Relaxed surfaces of SiPdNi6 (P4/mmm)

Miller indices refer to the conventional cell with roughly a = 3.5 Å, c = 7.1 Å. A slab's termination, or an adsorbate's site, needn't be the most stable one. Unless it was free, the lattice is the bulk crystal's, which may come from another functional.

A (112) slab (36 Ni, 6 Pd and 6 Si atoms, net moment 19.6 μB), relaxed in r2SCAN:
48
Lattice="5.054 0 0 0 8.5839 0 0 0 24.618" pbc="T T F"
Pd 0 2.755 7.115
Ni 1.275 0.517 7.181
Ni 3.779 0.517 7.181
Ni 2.527 2.834 7.231
Ni 0 7.046 7.219
Ni 1.269 5.001 7.304
Ni 3.785 5.001 7.304
Si 2.527 7.042 7.267
Ni 0 1.318 9.219
Pd 2.527 1.299 9.237
Ni 1.259 7.639 9.204
Ni 3.795 7.639 9.204
Ni 1.248 3.518 9.297
Ni 3.806 3.518 9.297
Si 0 5.583 9.255
Ni 2.527 5.572 9.279
Ni 1.259 6.181 11.236
Ni 3.795 6.181 11.236
Ni 0 4.12 11.283
Si 2.527 4.105 11.275
Pd 0 8.424 11.284
Ni 2.527 8.41 11.286
Ni 1.262 2.059 11.35
Ni 3.792 2.059 11.35
Si 0 2.648 13.343
Ni 2.527 2.632 13.335
Ni 1.265 4.694 13.268
Ni 3.789 4.694 13.268
Ni 0 6.927 13.332
Pd 2.527 6.913 13.334
Ni 1.268 0.571 13.382
Ni 3.786 0.571 13.382
Ni 0 1.181 15.339
Ni 1.279 3.235 15.321
Ni 3.775 3.235 15.321
Si 2.527 1.17 15.363
Ni 2.527 5.435 15.399
Pd 0 5.453 15.381
Ni 1.268 7.698 15.414
Ni 3.786 7.698 15.414
Ni 1.258 1.752 17.314
Ni 3.796 1.752 17.314
Ni 0 3.918 17.387
Ni 1.252 6.236 17.437
Ni 3.802 6.236 17.437
Si 0 8.294 17.351
Ni 2.527 8.29 17.399
Pd 2.527 3.997 17.503

A (001) slab (12 Ni, 2 Pd and 2 Si atoms, net moment 5.8 μB), relaxed in r2SCAN with the first 8 atoms held:
16
Lattice="3.5737 0 0 0 3.5737 0 0 0 26.3156" pbc="T T F"
Ni 1.787 0 10.396
Ni 0 1.787 10.396
Pd 0 0 12.237
Ni 1.787 1.787 12.237
Ni 1.787 0 14.078
Ni 0 1.787 14.078
Si 0 0 15.706
Ni 1.787 1.787 15.706
Ni 1.787 0 7.217
Ni 0 1.787 7.217
Si 0 0 8.744
Ni 1.787 1.787 8.774
Ni 1.787 0 17.35
Ni 0 1.787 17.35
Ni 1.787 1.787 18.997
Pd 0 0 19.246

A (113) slab (72 Ni, 12 Pd and 12 Si atoms, net moment 39.9 μB), relaxed in r2SCAN:
96
Lattice="5.054 0 0 0 20.5535 0 0 0 24.5166" pbc="T T F"
Pd 0 2.41 7.151
Ni 2.527 2.608 7.308
Ni 1.252 4.573 7.769
Ni 3.802 4.573 7.769
Ni 1.253 14.854 7.81
Ni 3.801 14.854 7.81
Ni 0 6.582 8.023
Si 0 16.811 8.044
Ni 2.527 16.852 7.99
Si 2.527 6.528 8.074
Ni 1.286 8.56 8.36
Ni 3.768 8.56 8.36
Ni 1.241 18.82 8.35
Ni 3.813 18.82 8.35
Pd 2.527 0.454 8.607
Pd 0 10.719 8.734
Ni 0 0.474 8.827
Ni 2.527 10.797 8.872
Ni 1.268 12.87 9.328
Ni 3.786 12.87 9.328
Ni 1.247 2.604 9.383
Ni 3.807 2.604 9.383
Si 2.527 14.902 9.748
Ni 2.527 4.625 9.802
Si 0 4.653 9.783
Ni 0 14.868 9.784
Ni 1.261 6.678 10.076
Ni 3.793 6.678 10.076
Ni 1.268 16.952 10.054
Ni 3.786 16.952 10.054
Ni 0 8.893 10.515
Pd 2.527 8.882 10.529
Pd 0 19.142 10.513
Ni 2.527 19.181 10.49
Ni 1.279 0.757 10.978
Ni 3.775 0.757 10.978
Ni 1.248 11.052 11.028
Ni 3.806 11.052 11.028
Si 0 13.074 11.432
Ni 2.527 13.072 11.409
Ni 0 2.784 11.467
Si 2.527 2.805 11.45
Ni 1.257 4.841 11.819
Ni 3.798 4.841 11.819
Ni 1.272 15.119 11.786
Ni 3.782 15.119 11.786
Pd 2.527 17.3 12.25
Pd 0 7.03 12.267
Ni 2.527 7.033 12.265
Ni 0 17.296 12.251
Ni 1.255 9.211 12.731
Ni 3.799 9.211 12.731
Ni 1.271 19.489 12.698
Ni 3.784 19.489 12.698
Ni 2.527 0.992 13.05
Si 0 0.972 13.066
Ni 0 11.257 13.107
Si 2.527 11.255 13.084
Ni 1.248 3.019 13.538
Ni 3.806 3.019 13.538
Ni 1.279 13.278 13.489
Ni 3.775 13.278 13.489
Ni 0 5.149 14.026
Pd 2.527 5.187 14.004
Pd 0 15.447 13.988
Ni 2.527 15.437 14.002
Ni 1.266 17.651 14.441
Ni 3.788 17.651 14.441
Ni 1.259 7.378 14.462
Ni 3.795 7.378 14.462
Ni 2.527 9.461 14.732
Ni 0 19.704 14.715
Si 2.527 19.677 14.734
Si 0 9.428 14.768
Ni 1.28 1.172 15.134
Ni 3.774 1.172 15.134
Ni 1.259 11.459 15.189
Ni 3.795 11.459 15.189
Ni 0 13.533 15.644
Ni 2.527 3.302 15.69
Pd 2.527 13.61 15.783
Pd 0 3.322 15.909
Ni 1.286 5.51 16.166
Ni 3.768 5.51 16.166
Ni 1.241 15.77 16.156
Ni 3.813 15.77 16.156
Si 0 17.801 16.442
Ni 0 7.478 16.527
Si 2.527 7.518 16.473
Ni 2.527 17.747 16.493
Ni 1.274 9.475 16.706
Ni 3.78 9.475 16.706
Ni 1.275 19.756 16.747
Ni 3.779 19.756 16.747
Ni 0 1.168 17.209
Pd 2.527 1.366 17.365

A (100) slab (18 Ni, 3 Pd and 3 Si atoms, net moment 9.1 μB), relaxed in r2SCAN with the first 8 atoms held:
24
Lattice="3.5737 0 0 0 6.9383 0 0 0 23.2144" pbc="T T F"
Ni 1.787 0 10.714
Ni 0 1.628 10.714
Ni 1.787 3.469 10.714
Ni 0 5.31 10.714
Si 0 0 12.501
Ni 1.787 1.628 12.501
Pd 0 3.469 12.501
Ni 1.787 5.31 12.501
Ni 1.787 0 7.19
Ni 0 1.582 7.248
Ni 1.787 3.469 7.151
Ni 0 5.356 7.248
Ni 1.787 1.64 8.924
Pd 0 3.469 8.886
Ni 1.787 5.298 8.924
Si 0 0 8.971
Ni 1.787 0 14.198
Ni 0 1.666 14.303
Ni 0 5.272 14.303
Ni 1.787 3.469 14.385
Si 0 0 15.976
Ni 1.787 1.473 16.043
Ni 1.787 5.465 16.043
Pd 0 3.469 16.196
